Relaxed structures from a DFT study of the coincidence interface of Ru(0001) with O-terminated α-quartz SiO2(0001)

They can include metastable forms and reference structures, such as a clean host or a free molecule. Learned potentials proposed many of the starting structures, and made any amorphous part.

A slab (O96Ru91Si44), relaxed in r2SCAN with the first 25 atoms held:
231
Lattice="9.4652 2.342 0 -6.7608 7.0261 0 0 0 47.9384" pbc="T T F"
Si 2.09 1.326 25.849
Si 3.557 6.033 25.846
Si 6.592 3.058 25.868
Si -1.089 5.077 25.943
O 3.452 4.636 26.633
O 6.552 4.449 26.682
O 1.813 2.608 26.784
O -4.709 7.048 26.845
O 3.222 7.204 26.945
O 6.249 1.89 26.982
O -0.812 3.856 27.012
O -1.665 6.231 26.967
Ru -3.401 7.061 28.541
Ru 4.856 2.367 28.637
Ru -1.95 4.682 28.631
Ru 3.458 4.68 28.613
Ru 6.185 4.686 28.609
Ru 2.101 7.044 28.633
Ru -5.979 7.071 28.627
Ru -0.599 7.055 28.6
Ru 4.692 7.06 28.628
Ru 7.449 2.318 28.693
Ru -0.624 2.4 28.668
Ru 2.076 2.408 28.68
Ru 0.694 4.678 28.659
O -0.959 1.477 6.353
O 3.769 2.63 6.356
O -4.321 4.974 6.358
O 0.397 6.149 6.356
O -1.468 2.619 7.373
O 3.253 3.775 7.369
O -4.838 6.118 7.373
O -0.107 7.297 7.372
Si -0.554 1.388 7.916
Si 4.175 2.555 7.919
Si -3.92 4.894 7.923
Si 0.809 6.07 7.918
O 0.93 1.653 8.428
O 5.656 2.836 8.431
O -2.439 5.171 8.439
O 2.296 6.337 8.422
O 3.505 1.492 8.932
O 8.234 2.667 8.922
O 0.137 5.014 8.935
O 4.869 6.174 8.932
Si 2.025 1.348 9.566
Si 6.757 2.528 9.563
Si -1.34 4.867 9.574
Si 3.388 6.03 9.563
O -1.488 3.376 10.18
O 3.232 4.541 10.173
O -4.887 6.887 10.179
O -0.157 8.065 10.173
O 1.832 2.408 10.777
O 6.575 3.584 10.778
O -1.532 5.923 10.789
O 3.194 7.087 10.776
Si -2.255 2.597 11.377
Si 2.463 3.767 11.372
Si -5.648 6.103 11.378
Si -0.907 7.286 11.38
O 4.675 1.167 12
O 9.395 2.324 11.991
O 1.288 4.685 11.983
O 6.037 5.858 11.989
O -1.208 2.262 12.561
O 3.509 3.437 12.559
O -4.596 5.779 12.562
O 0.157 6.969 12.555
Si -0.369 1.033 13.183
Si 4.363 2.222 13.185
Si -3.732 4.567 13.179
Si 1.003 5.743 13.173
O 1.003 1.597 13.81
O 5.727 2.81 13.808
O -2.368 5.158 13.802
O 2.381 6.3 13.794
O 3.549 1.487 14.371
O 8.27 2.642 14.363
O 0.183 5.02 14.362
O 4.925 6.159 14.362
Si 2.07 1.351 14.997
Si 6.79 2.537 14.993
Si -1.297 4.882 14.982
Si 3.443 6.025 14.982
O -1.472 3.394 15.576
O 3.256 4.551 15.606
O -4.85 6.904 15.634
O -0.177 8.097 15.625
O 1.826 2.442 16.166
O 6.579 3.624 16.171
O -1.524 5.935 16.186
O 3.22 7.096 16.169
Si -2.231 2.624 16.776
Si 2.472 3.779 16.793
Si -5.633 6.103 16.801
Si -0.918 7.291 16.814
O -3.386 3.552 17.403
O 1.313 4.71 17.414
O 2.618 9.333 17.38
O -2.121 8.153 17.454
O -1.178 2.275 17.949
O 3.495 3.416 17.987
O -4.618 5.765 18.014
O 0.146 6.968 17.987
Si -0.356 1.033 18.561
Si 4.344 2.205 18.624
Si -3.735 4.557 18.618
Si 0.999 5.751 18.612
O 1.039 1.56 19.163
O 5.725 2.808 19.198
O -2.406 5.17 19.299
O 2.353 6.334 19.27
O 4.912 6.081 19.748
O 3.541 1.502 19.843
O 8.284 2.673 19.756
O 0.165 4.994 19.77
Si 2.036 1.345 20.414
Si 6.802 2.533 20.367
Si -1.296 4.879 20.441
Si 3.448 5.996 20.415
O -0.136 8.069 20.947
O -1.479 3.393 21.032
O 3.19 4.523 21.015
O -4.913 6.926 21.096
O 1.703 2.453 21.541
O 6.586 3.587 21.572
O 3.344 7.029 21.646
O -1.449 5.936 21.658
Si -2.193 2.555 22.214
Si 2.377 3.762 22.188
Si -0.814 7.318 22.203
Si -5.546 6.044 22.297
O 4.775 1.184 22.848
O 1.238 4.696 22.854
O 6.127 5.774 22.929
O 2.642 9.097 22.988
O -1.09 2.135 23.312
O 0.322 7.07 23.329
O 3.378 3.346 23.371
O -4.371 5.767 23.387
Si 4.317 2.211 24.004
Si 1.141 5.848 23.988
Si -0.415 0.88 24.065
Si -3.568 4.54 24.08
O 2.601 6.237 24.541
O 5.572 2.99 24.634
O 0.986 1.336 24.691
O -2.132 4.937 24.721
O 3.547 1.38 25.15
O 8.064 2.729 25.249
O 0.346 5.377 25.31
O 5.043 6.301 25.301
Ru -3.33 5.505 30.644
Ru -0.611 0.802 30.674
Ru 2.095 0.801 30.668
Ru -1.985 3.145 30.681
Ru 0.733 3.143 30.701
Ru 3.449 3.147 30.685
Ru 6.139 3.169 30.695
Ru -0.628 5.506 30.665
Ru 2.084 5.486 30.658
Ru 4.794 5.493 30.658
Ru -1.968 7.825 30.659
Ru 0.732 7.83 30.709
Ru 3.419 7.838 30.687
Ru -0.623 2.37 32.825
Ru 2.092 2.37 32.812
Ru 4.784 2.369 32.811
Ru 7.498 2.381 32.825
Ru -1.984 4.717 32.8
Ru 0.738 4.718 32.808
Ru 3.438 4.715 32.815
Ru 6.129 4.725 32.815
Ru 2.083 7.048 32.812
Ru -6.029 7.062 32.818
Ru -3.319 7.057 32.805
Ru -0.623 7.057 32.811
Ru 4.791 7.054 32.806
Ru -0.618 0.813 34.958
Ru 2.087 0.81 34.962
Ru -1.971 3.155 34.959
Ru 0.731 3.155 34.96
Ru 3.437 3.156 34.957
Ru 6.14 3.154 34.963
Ru -3.326 5.499 34.954
Ru -0.622 5.495 34.952
Ru 2.085 5.495 34.959
Ru 4.787 5.499 34.958
Ru -1.973 7.836 34.958
Ru 0.731 7.839 34.958
Ru 3.437 7.836 34.961
Ru -0.62 2.374 37.094
Ru 2.084 2.374 37.092
Ru 4.789 2.372 37.091
Ru 7.493 2.372 37.095
Ru -1.972 4.716 37.089
Ru 0.731 4.715 37.089
Ru 3.437 4.715 37.095
Ru 6.141 4.715 37.089
Ru -6.027 7.057 37.093
Ru -3.324 7.056 37.091
Ru -0.62 7.056 37.089
Ru 2.085 7.057 37.089
Ru 4.788 7.058 37.091
Ru -0.619 0.81 39.229
Ru 2.085 0.811 39.229
Ru -1.973 3.153 39.229
Ru 0.733 3.153 39.23
Ru 3.436 3.152 39.229
Ru 6.141 3.154 39.23
Ru -3.323 5.495 39.23
Ru -0.62 5.495 39.229
Ru 2.084 5.495 39.228
Ru 4.79 5.495 39.228
Ru -1.971 7.836 39.23
Ru 0.733 7.837 39.229
Ru 3.437 7.836 39.231
Ru -0.621 2.373 41.275
Ru 2.085 2.373 41.275
Ru 4.789 2.373 41.274
Ru 7.494 2.372 41.275
Ru -1.971 4.715 41.274
Ru 0.733 4.711 41.274
Ru 3.437 4.715 41.275
Ru 6.142 4.712 41.274
Ru -6.028 7.056 41.274
Ru -3.324 7.056 41.273
Ru -0.62 7.057 41.273
Ru 2.087 7.056 41.274
Ru 4.787 7.055 41.275
